Relaxed crystal structures

TiZnGa2 (P4/mmm), relaxed in r2SCAN:
{"group": "P4/mmm", "cell": {"a": 3.929, "c": 3.847}, "sites": [["Ti", "1a", 0, 0, 0], ["Zn", "1c", 0.5, 0.5, 0], ["Ga", "2e", 0, 0.5, 0.5]]}

DyNiGa2 (Cmcm), relaxed in r2SCAN:
{"group": "Cmcm", "cell": {"a": 4.083, "b": 10.075, "c": 6.593}, "sites": [["Dy", "4c", 0, 0.0706, 0.25], ["Ni", "4c", 0, 0.7899, 0.25], ["Ga", "8f", 0, 0.3531, 0.0545]]}
